Relaxed structures: R-3m Ba3Nb2O8(01-12) on F-43m BAs(110)

1 cell of Ba3Nb2O8(01-12) on 3 of BAs(110), with [2-1-10] along [1-1-2]; the film is strained by +4.6% and −2.5% in the plane and −1.2% along its normal. The learned potential PET-MAD placed the film on the substrate, for up to three pairs of terminations. DFT then relaxed up to 6 Å on each side of the interface, with the rest of the substrate held and the rest of the film rigid, and the same atoms of each slab alone.

The interface (42 As, 42 B, 12 Ba, 8 Nb and 32 O atoms), relaxed in r2SCAN+rVV10:
136
Lattice="3.3803 4.7805 0 -6.7606 4.7805 0 0 0 56" pbc="T T F"
As -0.003 1.116 6.925
As -3.384 5.897 6.925
As -0.003 5.897 6.925
B -1.693 2.119 7.452
B -5.073 6.899 7.452
B -1.693 6.899 7.452
As -5.071 3.611 8.767
As -1.69 3.611 8.767
As 1.69 3.611 8.767
B -3.381 4.776 8.752
B -0.001 4.776 8.752
B -3.381 9.556 8.752
As 0.003 1.188 10.453
B -1.688 2.383 10.47
As -3.378 5.969 10.453
As 0.003 5.969 10.453
B -5.068 7.164 10.47
B -1.688 7.164 10.47
B 0 0 12.145
As -5.07 3.585 12.145
As -1.69 3.585 12.145
As 1.69 3.585 12.145
B -3.38 4.78 12.145
B 0 4.78 12.145
As 0 1.195 13.835
B -1.69 2.39 13.835
B 1.69 2.39 13.835
As -3.38 5.976 13.835
As 0 5.976 13.835
B -1.69 7.171 13.835
B 0 0 15.525
As -5.07 3.585 15.525
As -1.69 3.585 15.525
As 1.69 3.585 15.525
B -3.38 4.78 15.525
B 0 4.78 15.525
As 0 1.195 17.215
B -1.69 2.39 17.215
B 1.69 2.39 17.215
As -3.38 5.976 17.215
As 0 5.976 17.215
B -1.69 7.171 17.215
B 0 0 18.906
As -5.07 3.585 18.906
As -1.69 3.585 18.906
As 1.69 3.585 18.906
B -3.38 4.78 18.906
B 0 4.78 18.906
As 0 1.195 20.596
B -1.69 2.39 20.596
B 1.69 2.39 20.596
As -3.38 5.976 20.596
As 0 5.976 20.596
B -1.69 7.171 20.596
B 0 0 22.286
As -5.07 3.585 22.286
As -1.69 3.585 22.286
As 1.69 3.585 22.286
B -3.38 4.78 22.286
B 0 4.78 22.286
As 0 1.195 23.976
B -1.69 2.39 23.976
B 1.69 2.39 23.976
As -3.38 5.976 23.976
As 0 5.976 23.976
B -1.69 7.171 23.976
B -0.007 4.758 25.642
B -3.374 9.545 25.645
As -5.065 3.584 25.666
As -1.705 3.584 25.66
As 1.692 3.581 25.677
B -3.386 4.789 25.674
As -0.005 1.226 27.328
B -1.691 2.379 27.325
As -0.017 5.992 27.345
B -1.717 7.175 27.349
As -3.371 5.967 27.385
B -5.057 7.151 27.356
B -0.01 4.441 28.629
B -3.412 9.315 28.663
As -1.701 3.443 29.129
B -3.358 4.779 29.088
As -1.715 8.357 29.097
As 1.689 3.517 29.213
O -3.293 5.451 30.351
Ba -0.589 6.129 31.261
Nb -4.296 5.173 32.02
O -5.92 5.945 32.127
O -4.569 3.479 32.691
O -0.249 4.153 32.785
O -2.054 1.598 33.035
Ba 2.474 3.951 32.965
O -3.246 6.084 33.219
Nb -0.963 2.845 33.88
Ba -0.895 6.474 34.86
O 0.373 2.16 34.967
O -2.106 3.748 35.023
O -3.197 8.269 35.365
Ba -4.376 5.426 35.749
O 1.046 5.223 36.028
Nb 2.439 4.218 36.685
O -3.866 3.288 37.37
O -2.181 5.647 37.373
Ba -1.06 3.087 37.566
O 0.07 0.538 37.77
O 1.744 2.907 37.782
Nb -1.178 6.752 38.462
O 0.193 5.783 39.256
Ba -4.535 5.554 39.45
O -2.305 7.541 39.703
O -0.08 2.404 40.062
Ba 2.162 4.404 40.319
O -2.565 4.189 40.527
Nb -1.197 3.204 41.306
O -5.817 4.633 41.995
O -4.122 7.054 41.991
Ba -1.316 6.853 42.188
O -1.892 1.893 42.404
O -0.186 4.304 42.392
Nb -4.814 5.737 43.084
O -3.417 4.785 43.818
Ba 1.973 4.533 44.037
O 0.786 1.679 44.361
O -0.295 6.364 44.708
Ba -1.515 3.436 44.934
O -2.892 7.844 45.14
Nb -1.465 7.017 45.99
O 0.734 3.944 46.351
Ba -4.877 6.048 46.766
O -2.117 5.536 46.892
O -3.871 3.423 47.029
O -0.843 1.495 47.325
Nb 1.641 4.667 47.813
O -4.029 8.055 48.255
Ba -1.751 3.63 48.575
O 0.368 5.019 49.092

The strained slab of R-3m Ba3Nb2O8(01-12) alone (12 Ba, 8 Nb and 32 O atoms), relaxed in r2SCAN+rVV10:
52
Lattice="3.3803 4.7805 0 -6.7606 4.7805 0 0 0 32" pbc="T T F"
O -3.419 4.087 6.784
Ba -0.603 6.402 7.298
O -5.796 5.784 7.643
Nb -4.137 5.174 8.079
O -2.908 6.542 8.571
O -0.094 4.345 8.857
O -2.072 1.924 8.986
Ba 2.727 4.281 9.127
O -4.53 4.079 9.532
Nb -0.899 3.035 9.89
O 0.336 1.959 10.765
Ba -0.871 6.568 10.945
O -1.916 3.92 11.161
O -3.288 8.159 11.529
Ba -4.381 5.443 11.851
O 1.035 5.228 12.08
Nb 2.408 4.239 12.803
O -3.897 3.309 13.487
O -2.212 5.668 13.491
Ba -1.091 3.108 13.684
O 0.039 0.558 13.888
O 1.712 2.928 13.9
Nb -1.209 6.773 14.58
O 0.162 5.804 15.374
Ba -4.566 5.575 15.568
O -2.336 7.562 15.821
O -0.112 2.425 16.18
Ba 2.131 4.425 16.437
O -2.596 4.21 16.644
Nb -1.228 3.225 17.424
O -5.848 4.654 18.113
O -4.153 7.075 18.109
Ba -1.347 6.874 18.306
O -1.923 1.913 18.521
O -0.217 4.325 18.51
Nb -4.845 5.758 19.202
O -3.448 4.806 19.935
Ba 1.942 4.554 20.154
O 0.755 1.699 20.479
O -0.326 6.385 20.826
Ba -1.546 3.457 21.051
O -2.923 7.865 21.257
Nb -1.496 7.038 22.108
O 0.703 3.965 22.468
Ba -4.908 6.069 22.884
O -2.148 5.557 23.01
O -3.902 3.444 23.146
O -0.874 1.516 23.443
Nb 1.61 4.688 23.931
O -4.06 8.076 24.373
Ba -1.782 3.651 24.692
O 0.337 5.04 25.209
